Relaxed surfaces of CaCdFeGaO5 (P212121)

Miller indices refer to the conventional cell with roughly a = 5.4 Å, b = 14.4 Å, c = 5.6 Å. A slab's termination, or an adsorbate's site, needn't be the most stable one. Unless it was free, the lattice is the bulk crystal's, which may come from another functional.

A (001) slab with OH added as an adsorbate (8 Ca, 8 Cd, 8 Fe, 8 Ga, 1 H and 41 O atoms, net moment 1 μB), relaxed in r2SCAN with the first 20 atoms held:
74
Lattice="5.4145 0 0 0 14.4887 0 0 0 25.9509" pbc="T T F"
O 3.676 7.305 6.561
O 3.744 14.281 6.629
O 3.226 10.846 6.823
O 0.247 5.243 7.028
O 0.243 1.966 7.128
Cd 2.503 5.712 7.247
Ga 4.917 10.866 7.333
Ca 2.633 1.514 7.439
Cd 2.483 12.738 7.539
Fe 5.222 0.117 7.647
Fe 5.155 7.029 7.65
Ca 2.496 8.906 7.633
O 0.197 9.266 7.787
O 0.265 12.401 7.839
Ga 0.352 3.629 7.85
O 2.283 3.707 8.156
O 1.482 0.047 8.733
O 1.419 7.098 8.79
O 4.175 6.851 9.232
O 4.243 0.466 9.257
O 4.894 3.666 9.532
O 2.993 12.41 9.821
Ga 3.028 3.681 9.881
O 3.054 9.325 9.888
Cd 5.332 8.847 10.096
Ca 5.336 12.951 10.152
Fe 2.693 14.41 10.291
Fe 2.699 7.273 10.354
Cd 0.205 1.73 10.523
O 2.45 2.128 10.646
Ca 0.181 5.66 10.567
Ga 2.547 10.882 10.703
O 2.489 5.175 10.786
O 0.666 10.833 11.037
O 1.194 14.302 11.537
O 1.172 7.608 11.551
O 3.909 7.445 11.941
O 3.88 14.092 11.887
O 3.369 10.912 12.409
O 5.131 2.108 12.688
Ca 2.836 1.565 12.846
O 5.221 5.156 12.755
Ga 5.238 10.83 12.755
Cd 2.943 5.503 12.959
Fe 5.37 14.458 13.112
Fe 5.412 7.275 13.161
Ca 2.591 8.823 13.254
Cd 2.6 12.897 13.339
Ga 0.274 3.604 13.592
O 0.232 9.265 13.613
O 0.349 12.368 13.591
O 2.148 3.552 13.86
O 1.443 0.385 14.216
O 1.659 6.867 14.238
O 4.107 0.146 14.619
O 4.234 6.954 14.764
O 4.885 3.647 15.309
O 3.056 9.516 15.374
Ga 2.95 3.59 15.579
O 2.848 12.567 15.696
Fe 2.396 0.181 15.812
Fe 2.66 7.052 15.794
Ca 5.164 12.827 15.824
Cd 5.148 8.975 15.944
Ga 2.19 10.912 16.024
Cd 5.161 1.568 16.143
O 2.385 5.12 16.332
Ca 0.078 5.727 16.308
O 2.93 1.965 16.393
O 0.528 10.873 16.613
O 1.319 7.573 16.739
O 0.886 14.463 16.885
O 3.93 7.321 17.228
H 3.418 7.507 18.021

A (001) slab with O added as an adsorbate (8 Ca, 8 Cd, 8 Fe, 8 Ga and 41 O atoms), relaxed in r2SCAN with the first 20 atoms held:
73
Lattice="5.4145 0 0 0 14.4887 0 0 0 25.9509" pbc="T T F"
O 3.676 7.305 6.561
O 3.744 14.281 6.629
O 3.226 10.846 6.823
O 0.247 5.243 7.028
O 0.243 1.966 7.128
Cd 2.503 5.712 7.247
Ga 4.917 10.866 7.333
Ca 2.633 1.514 7.439
Cd 2.483 12.738 7.539
Fe 5.222 0.117 7.647
Fe 5.155 7.029 7.65
Ca 2.496 8.906 7.633
O 0.197 9.266 7.787
O 0.265 12.401 7.839
Ga 0.352 3.629 7.85
O 2.283 3.707 8.156
O 1.482 0.047 8.733
O 1.419 7.098 8.79
O 4.175 6.851 9.232
O 4.243 0.466 9.257
O 4.895 3.671 9.534
O 3.06 9.343 9.85
Ga 3.026 3.691 9.886
O 3.006 12.425 9.851
Cd 5.321 8.859 10.097
Ca 5.355 12.956 10.147
Fe 2.689 7.288 10.337
Fe 2.704 14.407 10.304
Cd 0.224 1.736 10.497
Ca 0.166 5.682 10.583
O 2.47 2.132 10.665
Ga 2.554 10.871 10.706
O 2.461 5.176 10.782
O 0.673 10.863 11.02
O 1.18 7.647 11.536
O 1.207 14.32 11.547
O 3.914 7.472 11.89
O 3.876 14.098 11.958
O 3.385 10.849 12.407
O 5.184 2.051 12.665
O 5.133 5.117 12.749
Ga 5.258 10.864 12.744
Ca 2.849 1.573 12.863
Cd 2.915 5.554 12.948
Fe 5.398 7.351 13.143
Fe 0.004 14.433 13.122
Ca 2.64 8.767 13.307
Cd 2.619 12.825 13.343
Ga 0.277 3.58 13.52
O 0.301 9.332 13.616
O 0.351 12.424 13.556
O 2.135 3.602 13.875
O 1.507 6.782 14.194
O 1.503 0.327 14.306
O 4.248 0.284 14.743
O 4.158 7.163 14.656
O 4.884 3.531 15.25
O 3.122 12.285 15.465
Ga 2.979 3.653 15.579
O 2.97 9.225 15.645
Fe 2.67 0.269 15.78
Fe 2.477 7.152 15.814
Cd 5.186 8.999 15.913
Ca 5.302 12.85 15.885
Ca 5.293 5.739 15.989
Cd 0.175 1.686 16.107
Ga 2.278 10.831 16.066
O 2.929 5.303 16.324
O 2.473 2.1 16.354
O 0.593 10.87 16.572
O 0.977 7.431 16.821
O 1.638 13.852 17.086
O 0.388 0.037 17.43

A (001) slab with O added as an adsorbate (8 Ca, 8 Cd, 8 Fe, 8 Ga and 41 O atoms), relaxed in r2SCAN with the first 20 atoms held:
73
Lattice="5.4145 0 0 0 14.4887 0 0 0 25.9509" pbc="T T F"
O 3.676 7.305 6.561
O 3.744 14.281 6.629
O 3.226 10.846 6.823
O 0.247 5.243 7.028
O 0.243 1.966 7.128
Cd 2.503 5.712 7.247
Ga 4.917 10.866 7.333
Ca 2.633 1.514 7.439
Cd 2.483 12.738 7.539
Fe 5.222 0.117 7.647
Fe 5.155 7.029 7.65
Ca 2.496 8.906 7.633
O 0.197 9.266 7.787
O 0.265 12.401 7.839
Ga 0.352 3.629 7.85
O 2.283 3.707 8.156
O 1.482 0.047 8.733
O 1.419 7.098 8.79
O 4.175 6.851 9.232
O 4.243 0.466 9.257
O 4.895 3.669 9.532
O 3.062 9.355 9.839
O 2.982 12.427 9.849
Ga 3.027 3.706 9.885
Cd 5.336 8.833 10.122
Ca 5.332 12.916 10.133
Fe 2.693 14.409 10.272
Fe 2.726 7.309 10.376
Cd 0.211 1.762 10.495
O 2.455 2.123 10.629
Ca 0.197 5.697 10.573
Ga 2.545 10.862 10.708
O 2.493 5.178 10.809
O 0.669 10.856 11.053
O 1.175 14.298 11.52
O 1.227 7.628 11.565
O 3.984 7.541 11.879
O 3.849 14.102 11.947
O 3.385 10.898 12.4
O 5.153 2.059 12.695
O 5.174 5.106 12.701
Ca 2.834 1.598 12.819
Ga 5.249 10.811 12.781
Cd 2.945 5.566 12.983
Fe 5.398 14.472 13.037
Fe 0.051 7.332 13.19
Cd 2.567 12.823 13.293
Ca 2.677 8.775 13.396
Ga 0.27 3.611 13.563
O 0.314 12.409 13.582
O 0.329 9.304 13.665
O 2.131 3.521 13.864
O 1.451 0.368 14.2
O 1.6 6.803 14.273
O 4.152 6.988 14.585
O 4.093 0.253 14.743
O 4.868 3.647 15.288
O 3.304 9.93 15.286
Ga 2.944 3.597 15.568
Fe 2.5 0.206 15.747
O 2.819 12.755 15.706
Ca 5.18 12.857 15.789
Fe 2.751 7.009 15.906
Cd 5.277 1.667 16.099
Cd 5.15 9.029 16.129
Ga 2.221 11.03 16.084
Ca 0.13 5.872 16.191
O 2.911 1.923 16.371
O 2.373 5.082 16.361
O 1.379 7.705 16.72
O 0.583 11 16.684
O 1.072 0.054 16.78
O 3.97 7.338 17.081

A (001) slab (8 Ca, 8 Cd, 8 Fe, 8 Ga and 40 O atoms), relaxed in r2SCAN with the first 20 atoms held:
72
Lattice="5.4145 0 0 0 14.4887 0 0 0 25.9509" pbc="T T F"
O 3.676 7.305 6.561
O 3.744 14.281 6.629
O 3.226 10.846 6.823
O 0.247 5.243 7.028
O 0.243 1.966 7.128
Cd 2.503 5.712 7.247
Ga 4.917 10.866 7.333
Ca 2.633 1.514 7.439
Cd 2.483 12.738 7.539
Fe 5.222 0.117 7.647
Fe 5.155 7.029 7.65
Ca 2.496 8.906 7.633
O 0.197 9.266 7.787
O 0.265 12.401 7.839
Ga 0.352 3.629 7.85
O 2.283 3.707 8.156
O 1.482 0.047 8.733
O 1.419 7.098 8.79
O 4.175 6.851 9.232
O 4.243 0.466 9.257
O 4.895 3.671 9.535
O 3.003 12.409 9.829
Ga 3.027 3.683 9.881
O 3.064 9.328 9.885
Cd 5.333 8.85 10.09
Ca 5.345 12.953 10.143
Fe 2.699 14.402 10.297
Fe 2.692 7.274 10.35
Cd 0.218 1.729 10.503
Ca 0.164 5.671 10.591
O 2.459 2.132 10.656
Ga 2.554 10.878 10.708
O 2.469 5.172 10.782
O 0.671 10.848 11.021
O 1.168 7.633 11.538
O 1.199 14.3 11.53
O 3.902 7.425 11.949
O 3.882 14.087 11.903
O 3.375 10.887 12.422
O 5.158 2.075 12.673
Ga 5.254 10.848 12.735
Ca 2.856 1.564 12.849
O 5.181 5.12 12.783
Cd 2.931 5.494 12.95
Fe 5.392 14.447 13.107
Fe 5.405 7.294 13.177
Ca 2.607 8.795 13.271
Cd 2.622 12.879 13.358
Ga 0.302 3.564 13.571
O 0.27 9.302 13.605
O 0.357 12.387 13.572
O 2.171 3.554 13.9
O 1.469 0.376 14.219
O 1.588 6.807 14.18
O 4.131 0.144 14.649
O 4.273 7.094 14.819
O 4.96 3.576 15.302
O 3.024 9.356 15.539
Ga 3.031 3.612 15.598
O 2.914 12.484 15.665
Fe 2.45 0.201 15.804
Fe 2.584 7.129 15.791
Ca 5.218 12.825 15.818
Cd 5.224 8.989 15.902
Ca 0.149 5.692 16.099
Ga 2.239 10.865 16.085
Cd 5.207 1.54 16.185
O 2.671 5.221 16.336
O 2.962 1.987 16.41
O 0.555 10.887 16.614
O 1.133 7.52 16.828
O 0.963 14.44 16.891

A (001) slab with O2H added as an adsorbate (8 Ca, 8 Cd, 8 Fe, 8 Ga, 1 H and 42 O atoms, net moment 1 μB), relaxed in r2SCAN with the first 20 atoms held:
75
Lattice="5.4145 0 0 0 14.4887 0 0 0 25.9509" pbc="T T F"
O 3.676 7.305 6.561
O 3.744 14.281 6.629
O 3.226 10.846 6.823
O 0.247 5.243 7.028
O 0.243 1.966 7.128
Cd 2.503 5.712 7.247
Ga 4.917 10.866 7.333
Ca 2.633 1.514 7.439
Cd 2.483 12.738 7.539
Fe 5.222 0.117 7.647
Fe 5.155 7.029 7.65
Ca 2.496 8.906 7.633
O 0.197 9.266 7.787
O 0.265 12.401 7.839
Ga 0.352 3.629 7.85
O 2.283 3.707 8.156
O 1.482 0.047 8.733
O 1.419 7.098 8.79
O 4.175 6.851 9.232
O 4.243 0.466 9.257
O 4.895 3.67 9.533
O 2.994 12.405 9.821
Ga 3.029 3.681 9.879
O 3.058 9.319 9.89
Cd 5.337 8.841 10.097
Ca 5.339 12.952 10.15
Fe 2.695 14.405 10.288
Fe 2.698 7.275 10.358
Cd 0.209 1.731 10.515
O 2.452 2.127 10.639
Ca 0.175 5.664 10.578
Ga 2.548 10.876 10.705
O 2.484 5.174 10.782
O 0.666 10.834 11.027
O 1.198 14.306 11.533
O 1.17 7.603 11.556
O 3.885 14.085 11.881
O 3.906 7.435 11.957
O 3.37 10.905 12.41
O 5.13 2.111 12.675
Ga 5.242 10.832 12.744
Ca 2.838 1.556 12.832
O 5.21 5.163 12.776
Cd 2.933 5.492 12.951
Fe 5.374 14.465 13.108
Fe 5.406 7.271 13.18
Ca 2.602 8.817 13.282
Cd 2.603 12.896 13.329
Ga 0.27 3.598 13.592
O 0.242 9.268 13.601
O 0.355 12.368 13.582
O 2.145 3.535 13.84
O 1.452 0.376 14.21
O 1.671 6.856 14.232
O 4.121 0.166 14.608
O 4.246 7.016 14.828
O 4.879 3.638 15.305
O 3.064 9.534 15.403
Ga 2.949 3.559 15.557
O 2.868 12.593 15.688
Fe 2.402 0.18 15.809
Fe 2.627 6.994 15.814
Ca 5.176 12.845 15.812
Cd 5.169 9.024 15.915
Ga 2.211 10.946 16.032
Cd 5.162 1.569 16.163
O 2.347 5.083 16.286
Ca 0.064 5.703 16.343
O 2.934 1.954 16.401
O 0.551 10.912 16.623
O 1.267 7.597 16.723
O 0.894 14.467 16.886
O 3.705 6.883 17.428
O 3.947 8.194 17.972
H 3.032 8.461 18.169

A (001) slab with O2H added as an adsorbate (8 Ca, 8 Cd, 8 Fe, 8 Ga, 1 H and 42 O atoms, net moment 1 μB), relaxed in r2SCAN with the first 20 atoms held:
75
Lattice="5.4145 0 0 0 14.4887 0 0 0 25.9509" pbc="T T F"
O 3.676 7.305 6.561
O 3.744 14.281 6.629
O 3.226 10.846 6.823
O 0.247 5.243 7.028
O 0.243 1.966 7.128
Cd 2.503 5.712 7.247
Ga 4.917 10.866 7.333
Ca 2.633 1.514 7.439
Cd 2.483 12.738 7.539
Fe 5.222 0.117 7.647
Fe 5.155 7.029 7.65
Ca 2.496 8.906 7.633
O 0.197 9.266 7.787
O 0.265 12.401 7.839
Ga 0.352 3.629 7.85
O 2.283 3.707 8.156
O 1.482 0.047 8.733
O 1.419 7.098 8.79
O 4.175 6.851 9.232
O 4.243 0.466 9.257
O 4.895 3.671 9.533
O 2.997 12.411 9.821
Ga 3.027 3.686 9.884
O 3.054 9.326 9.886
Cd 5.33 8.846 10.095
Ca 5.34 12.954 10.145
Fe 2.696 14.407 10.294
Fe 2.696 7.27 10.352
Cd 0.215 1.728 10.503
O 2.455 2.13 10.648
Ca 0.173 5.663 10.583
Ga 2.547 10.882 10.701
O 2.486 5.176 10.796
O 0.664 10.84 11.026
O 1.198 14.298 11.532
O 1.173 7.613 11.552
O 3.912 7.446 11.935
O 3.882 14.089 11.891
O 3.366 10.908 12.41
O 5.142 2.096 12.661
Ga 5.238 10.847 12.739
Ca 2.848 1.57 12.845
O 5.22 5.159 12.781
Cd 2.938 5.527 12.979
Fe 5.379 14.454 13.108
Fe 5.412 7.295 13.162
Ca 2.595 8.814 13.258
Cd 2.608 12.894 13.346
Ga 0.289 3.582 13.563
O 0.234 9.284 13.598
O 0.349 12.38 13.581
O 2.159 3.563 13.867
O 1.452 0.387 14.211
O 1.638 6.879 14.248
O 4.116 0.157 14.626
O 4.212 7.009 14.766
O 4.913 3.602 15.282
O 3.018 9.463 15.413
Ga 2.989 3.61 15.578
O 2.874 12.544 15.678
Fe 2.416 0.199 15.803
Fe 2.658 7.122 15.841
Ca 5.183 12.838 15.822
Cd 5.165 9.015 15.901
Ga 2.205 10.906 16.048
Ca 0.15 5.686 16.122
Cd 5.172 1.562 16.173
O 2.502 5.19 16.298
O 2.934 1.987 16.394
O 0.535 10.896 16.612
O 1.249 7.571 16.717
O 0.918 14.462 16.884
O 3.802 7.686 17.347
O 4.457 6.59 18.068
H 5.209 7.082 18.438

A (001) slab with O2H added as an adsorbate (8 Ca, 8 Cd, 8 Fe, 8 Ga, 1 H and 42 O atoms, net moment 1 μB), relaxed in r2SCAN with the first 20 atoms held:
75
Lattice="5.4145 0 0 0 14.4887 0 0 0 25.9509" pbc="T T F"
O 3.676 7.305 6.561
O 3.744 14.281 6.629
O 3.226 10.846 6.823
O 0.247 5.243 7.028
O 0.243 1.966 7.128
Cd 2.503 5.712 7.247
Ga 4.917 10.866 7.333
Ca 2.633 1.514 7.439
Cd 2.483 12.738 7.539
Fe 5.222 0.117 7.647
Fe 5.155 7.029 7.65
Ca 2.496 8.906 7.633
O 0.197 9.266 7.787
O 0.265 12.401 7.839
Ga 0.352 3.629 7.85
O 2.283 3.707 8.156
O 1.482 0.047 8.733
O 1.419 7.098 8.79
O 4.175 6.851 9.232
O 4.243 0.466 9.257
O 4.895 3.664 9.532
O 2.994 12.41 9.817
Ga 3.029 3.677 9.879
O 3.056 9.321 9.893
Cd 5.334 8.848 10.093
Ca 5.336 12.952 10.153
Fe 2.693 14.41 10.292
Fe 2.697 7.272 10.355
Cd 0.204 1.728 10.528
O 2.451 2.127 10.647
Ca 0.181 5.657 10.566
Ga 2.547 10.884 10.7
O 2.486 5.173 10.777
O 0.668 10.832 11.038
O 1.164 7.604 11.545
O 1.195 14.303 11.537
O 3.883 14.09 11.886
O 3.898 7.433 11.961
O 3.37 10.918 12.403
O 5.131 2.111 12.692
Ca 2.838 1.56 12.847
O 5.22 5.155 12.758
Ga 5.236 10.829 12.756
Cd 2.941 5.483 12.945
Fe 5.372 14.455 13.117
Fe 5.407 7.265 13.166
Ca 2.577 8.839 13.243
Cd 2.604 12.896 13.344
Ga 0.273 3.604 13.601
O 0.224 9.256 13.606
O 0.351 12.364 13.593
O 2.148 3.548 13.86
O 1.449 0.377 14.215
O 1.676 6.868 14.213
O 4.113 0.149 14.617
O 4.269 6.938 14.816
O 4.886 3.648 15.319
O 3.07 9.543 15.348
Ga 2.95 3.581 15.579
O 2.854 12.58 15.704
Fe 2.397 0.176 15.816
Fe 2.659 7.021 15.76
Ca 5.167 12.827 15.831
Cd 5.153 8.987 15.941
Ga 2.204 10.921 16.031
Cd 5.158 1.566 16.156
O 2.375 5.107 16.33
O 2.931 1.959 16.394
Ca 0.081 5.691 16.387
O 0.539 10.877 16.608
O 1.317 7.566 16.741
O 0.887 14.464 16.886
O 3.877 7.345 17.196
H 2.35 7.703 18.196
O 3.283 7.543 18.483

A (001) slab with OH added as an adsorbate (8 Ca, 8 Cd, 8 Fe, 8 Ga, 1 H and 41 O atoms, net moment 1 μB), relaxed in r2SCAN with the first 20 atoms held:
74
Lattice="5.4145 0 0 0 14.4887 0 0 0 25.9509" pbc="T T F"
O 3.676 7.305 6.561
O 3.744 14.281 6.629
O 3.226 10.846 6.823
O 0.247 5.243 7.028
O 0.243 1.966 7.128
Cd 2.503 5.712 7.247
Ga 4.917 10.866 7.333
Ca 2.633 1.514 7.439
Cd 2.483 12.738 7.539
Fe 5.222 0.117 7.647
Fe 5.155 7.029 7.65
Ca 2.496 8.906 7.633
O 0.197 9.266 7.787
O 0.265 12.401 7.839
Ga 0.352 3.629 7.85
O 2.283 3.707 8.156
O 1.482 0.047 8.733
O 1.419 7.098 8.79
O 4.175 6.851 9.232
O 4.243 0.466 9.257
O 4.892 3.67 9.536
O 3.054 9.341 9.848
Ga 3.022 3.686 9.886
O 3 12.425 9.851
Cd 5.315 8.856 10.094
Ca 5.352 12.955 10.143
Fe 2.678 7.278 10.331
Fe 2.708 14.418 10.309
Cd 0.23 1.737 10.493
Ca 0.143 5.674 10.613
O 2.478 2.122 10.667
Ga 2.543 10.869 10.698
O 2.45 5.176 10.772
O 0.663 10.866 11.026
O 1.171 7.65 11.539
O 1.214 14.301 11.553
O 3.907 7.458 11.887
O 3.893 14.103 11.94
O 3.367 10.843 12.401
O 5.225 2.026 12.668
Ga 5.237 10.874 12.743
O 5.113 5.092 12.79
Ca 2.868 1.586 12.892
Cd 2.896 5.547 12.946
Fe 5.38 7.361 13.147
Fe 0.004 14.446 13.111
Ca 2.623 8.76 13.298
Cd 2.592 12.825 13.3
Ga 0.26 3.548 13.573
O 0.292 9.348 13.625
O 0.292 12.436 13.569
O 2.127 3.62 13.854
O 1.487 6.787 14.19
O 1.598 0.251 14.299
O 4.196 0.377 14.706
O 4.137 7.197 14.652
O 4.85 3.476 15.283
O 3.053 12.279 15.422
Ga 2.948 3.653 15.574
O 2.93 9.231 15.651
Fe 2.66 0.224 15.82
Fe 2.453 7.15 15.811
Ca 5.273 5.721 15.933
Cd 5.154 9.01 15.917
Ca 5.212 12.878 15.889
Ga 2.213 10.831 16.028
Cd 0.121 1.557 16.229
O 2.292 2.169 16.336
O 2.93 5.323 16.303
O 0.546 10.906 16.597
O 0.94 7.427 16.811
O 1.393 14.244 16.867
O 4.014 0.056 17.192
H 3.561 0.088 18.041

A (001) slab with O added as an adsorbate (8 Ca, 8 Cd, 8 Fe, 8 Ga and 41 O atoms), relaxed in r2SCAN with the first 20 atoms held:
73
Lattice="5.4145 0 0 0 14.4887 0 0 0 25.9509" pbc="T T F"
O 3.676 7.305 6.561
O 3.744 14.281 6.629
O 3.226 10.846 6.823
O 0.247 5.243 7.028
O 0.243 1.966 7.128
Cd 2.503 5.712 7.247
Ga 4.917 10.866 7.333
Ca 2.633 1.514 7.439
Cd 2.483 12.738 7.539
Fe 5.222 0.117 7.647
Fe 5.155 7.029 7.65
Ca 2.496 8.906 7.633
O 0.197 9.266 7.787
O 0.265 12.401 7.839
Ga 0.352 3.629 7.85
O 2.283 3.707 8.156
O 1.482 0.047 8.733
O 1.419 7.098 8.79
O 4.175 6.851 9.232
O 4.243 0.466 9.257
O 4.894 3.669 9.531
O 3.001 12.405 9.81
Ga 3.027 3.665 9.879
O 3.036 9.311 9.891
Cd 5.313 8.885 10.085
Ca 5.359 12.97 10.165
Fe 2.675 7.266 10.32
Fe 2.723 14.398 10.325
Cd 0.229 1.709 10.506
Ca 0.157 5.642 10.57
O 2.468 2.13 10.668
O 2.46 5.182 10.74
Ga 2.547 10.89 10.7
O 0.668 10.839 11.047
O 1.126 7.615 11.529
O 1.231 14.32 11.563
O 3.926 14.054 11.884
O 3.849 7.418 11.977
O 3.371 10.864 12.39
O 5.165 2.073 12.647
O 5.153 5.149 12.792
Ga 5.222 10.889 12.769
Ca 2.847 1.529 12.89
Cd 2.885 5.493 12.904
Fe 5.386 7.27 13.119
Ca 2.537 8.824 13.193
Fe 0.029 14.429 13.164
Cd 2.655 12.893 13.419
Ga 0.227 3.552 13.569
O 0.211 9.283 13.592
O 0.378 12.397 13.606
O 2.101 3.631 13.829
O 1.556 6.839 14.164
O 1.545 0.318 14.348
O 4.12 0.26 14.542
O 4.251 7.011 14.925
O 4.809 3.535 15.284
O 3.271 11.918 15.33
Ga 2.932 3.655 15.54
O 2.934 9.047 15.579
Fe 2.591 7.148 15.763
Cd 5.192 8.984 15.822
Fe 2.747 0.296 15.925
Ga 2.25 10.697 16.037
Ca 5.228 12.861 15.983
Ca 0.183 5.589 16.062
Cd 0.156 1.464 16.266
O 2.612 5.334 16.274
O 2.216 2.245 16.36
O 0.604 10.784 16.632
O 1.201 7.47 16.757
O 1.499 14.1 16.875
O 4.059 0.137 17.068

A (001) slab with O2H added as an adsorbate (8 Ca, 8 Cd, 8 Fe, 8 Ga, 1 H and 42 O atoms, net moment 1 μB), relaxed in r2SCAN with the first 20 atoms held:
75
Lattice="5.4145 0 0 0 14.4887 0 0 0 25.9509" pbc="T T F"
O 3.676 7.305 6.561
O 3.744 14.281 6.629
O 3.226 10.846 6.823
O 0.247 5.243 7.028
O 0.243 1.966 7.128
Cd 2.503 5.712 7.247
Ga 4.917 10.866 7.333
Ca 2.633 1.514 7.439
Cd 2.483 12.738 7.539
Fe 5.222 0.117 7.647
Fe 5.155 7.029 7.65
Ca 2.496 8.906 7.633
O 0.197 9.266 7.787
O 0.265 12.401 7.839
Ga 0.352 3.629 7.85
O 2.283 3.707 8.156
O 1.482 0.047 8.733
O 1.419 7.098 8.79
O 4.175 6.851 9.232
O 4.243 0.466 9.257
O 4.894 3.661 9.535
O 3.054 9.341 9.845
Ga 3.024 3.679 9.888
O 3 12.43 9.856
Cd 5.315 8.853 10.093
Ca 5.348 12.956 10.142
Fe 2.683 7.283 10.336
Fe 2.706 14.428 10.314
Cd 0.223 1.736 10.512
Ca 0.163 5.675 10.576
O 2.478 2.122 10.684
Ga 2.539 10.87 10.691
O 2.457 5.175 10.767
O 0.657 10.86 11.013
O 1.168 7.645 11.535
O 1.206 14.301 11.549
O 3.899 7.468 11.894
O 3.889 14.115 11.954
O 3.357 10.84 12.398
O 5.229 2.032 12.695
O 5.126 5.113 12.733
Ga 5.23 10.854 12.727
Ca 2.873 1.576 12.928
Cd 2.905 5.545 12.935
Fe 5.38 7.33 13.147
Fe 0.013 14.434 13.116
Ca 2.612 8.762 13.296
Cd 2.588 12.817 13.3
Ga 0.276 3.591 13.539
O 0.278 12.422 13.543
O 0.28 9.332 13.615
O 2.136 3.627 13.856
O 1.498 6.779 14.184
O 1.602 0.219 14.291
O 4.154 7.16 14.678
O 4.191 0.363 14.771
O 4.87 3.55 15.246
O 3.004 12.308 15.445
Ga 2.97 3.65 15.573
O 2.945 9.239 15.626
Fe 2.463 7.136 15.801
Ca 5.202 12.833 15.849
Fe 2.644 0.161 15.879
Cd 5.16 8.998 15.906
Ca 5.272 5.724 16.034
Ga 2.218 10.823 16.05
Cd 0.177 1.628 16.07
O 2.389 2.11 16.295
O 2.904 5.303 16.333
O 0.546 10.882 16.601
O 0.97 7.444 16.816
O 1.265 14.263 16.832
O 3.807 14.101 17.343
O 4.455 0.764 17.966
H 5.278 0.333 18.272

A (001) slab with O2H added as an adsorbate (8 Ca, 8 Cd, 8 Fe, 8 Ga, 1 H and 42 O atoms, net moment 1 μB), relaxed in r2SCAN with the first 20 atoms held:
75
Lattice="5.4145 0 0 0 14.4887 0 0 0 25.9509" pbc="T T F"
O 3.676 7.305 6.561
O 3.744 14.281 6.629
O 3.226 10.846 6.823
O 0.247 5.243 7.028
O 0.243 1.966 7.128
Cd 2.503 5.712 7.247
Ga 4.917 10.866 7.333
Ca 2.633 1.514 7.439
Cd 2.483 12.738 7.539
Fe 5.222 0.117 7.647
Fe 5.155 7.029 7.65
Ca 2.496 8.906 7.633
O 0.197 9.266 7.787
O 0.265 12.401 7.839
Ga 0.352 3.629 7.85
O 2.283 3.707 8.156
O 1.482 0.047 8.733
O 1.419 7.098 8.79
O 4.175 6.851 9.232
O 4.243 0.466 9.257
O 4.893 3.669 9.535
O 3.055 9.343 9.845
Ga 3.022 3.689 9.885
O 3.001 12.429 9.855
Cd 5.315 8.855 10.098
Ca 5.351 12.954 10.141
Fe 2.68 7.278 10.332
Fe 2.706 14.42 10.308
Cd 0.227 1.741 10.497
Ca 0.146 5.676 10.61
O 2.477 2.124 10.665
Ga 2.543 10.869 10.695
O 2.451 5.177 10.771
O 0.664 10.868 11.026
O 1.174 7.651 11.539
O 1.208 14.302 11.548
O 3.912 7.461 11.885
O 3.886 14.111 11.955
O 3.369 10.84 12.398
O 5.223 2.025 12.676
Ga 5.237 10.872 12.744
O 5.114 5.088 12.777
Ca 2.868 1.599 12.886
Cd 2.902 5.55 12.944
Fe 0.005 14.445 13.11
Fe 5.383 7.356 13.153
Ca 2.624 8.758 13.296
Cd 2.586 12.812 13.297
Ga 0.261 3.554 13.576
O 0.293 9.347 13.626
O 0.287 12.439 13.566
O 2.129 3.626 13.848
O 1.493 6.787 14.187
O 1.604 0.253 14.284
O 4.146 7.183 14.655
O 4.217 0.388 14.75
O 4.851 3.487 15.286
O 3.055 12.264 15.41
Ga 2.949 3.664 15.571
O 2.937 9.221 15.646
Fe 2.657 0.235 15.791
Fe 2.454 7.152 15.81
Cd 5.156 9.007 15.92
Ca 5.212 12.858 15.898
Ca 5.27 5.72 15.974
Ga 2.223 10.819 16.032
Cd 0.133 1.581 16.26
O 2.292 2.177 16.319
O 2.924 5.326 16.311
O 0.556 10.896 16.596
O 0.946 7.433 16.811
O 1.384 14.254 16.876
O 3.959 0.022 17.163
H 2.499 14.21 18.274
O 3.468 14.234 18.477

A (001) slab (8 Ca, 8 Cd, 8 Fe, 8 Ga and 40 O atoms), relaxed in r2SCAN with the first 20 atoms held:
72
Lattice="5.4145 0 0 0 14.4887 0 0 0 25.9509" pbc="T T F"
O 3.676 7.305 6.561
O 3.744 14.281 6.629
O 3.226 10.846 6.823
O 0.247 5.243 7.028
O 0.243 1.966 7.128
Cd 2.503 5.712 7.247
Ga 4.917 10.866 7.333
Ca 2.633 1.514 7.439
Cd 2.483 12.738 7.539
Fe 5.222 0.117 7.647
Fe 5.155 7.029 7.65
Ca 2.496 8.906 7.633
O 0.197 9.266 7.787
O 0.265 12.401 7.839
Ga 0.352 3.629 7.85
O 2.283 3.707 8.156
O 1.482 0.047 8.733
O 1.419 7.098 8.79
O 4.175 6.851 9.232
O 4.243 0.466 9.257
O 4.893 3.674 9.534
O 3.005 12.409 9.836
Ga 3.025 3.687 9.883
O 3.065 9.334 9.877
Cd 5.331 8.853 10.087
Ca 5.347 12.953 10.141
Fe 2.689 7.28 10.345
Fe 2.701 14.4 10.301
Cd 0.222 1.73 10.497
Ca 0.156 5.67 10.603
O 2.461 2.133 10.658
Ga 2.558 10.876 10.718
O 2.463 5.174 10.786
O 0.674 10.854 11.019
O 1.173 7.642 11.541
O 1.2 14.297 11.531
O 3.907 7.434 11.923
O 3.88 14.089 11.911
O 3.381 10.878 12.432
O 5.171 2.07 12.666
Ga 5.265 10.857 12.734
O 5.168 5.11 12.796
Ca 2.866 1.573 12.852
Cd 2.928 5.514 12.955
Fe 5.397 14.452 13.107
Fe 5.408 7.333 13.153
Ca 2.64 8.778 13.313
Cd 2.624 12.879 13.366
Ga 0.318 3.555 13.57
O 0.297 9.323 13.616
O 0.357 12.398 13.574
O 2.187 3.571 13.918
O 1.465 0.396 14.222
O 1.535 6.778 14.195
O 4.124 0.147 14.66
O 4.187 7.198 14.721
O 4.99 3.537 15.296
Ga 3.059 3.616 15.603
O 2.971 9.332 15.615
O 2.901 12.465 15.661
Fe 2.443 0.218 15.804
Fe 2.516 7.126 15.805
Ca 5.201 12.825 15.819
Cd 5.19 8.994 15.916
Ca 5.34 5.728 16.01
Ga 2.206 10.866 16.116
Cd 5.207 1.533 16.205
O 2.953 5.279 16.325
O 2.95 2.003 16.424
O 0.517 10.887 16.632
O 1.037 7.449 16.823
O 0.964 14.428 16.892
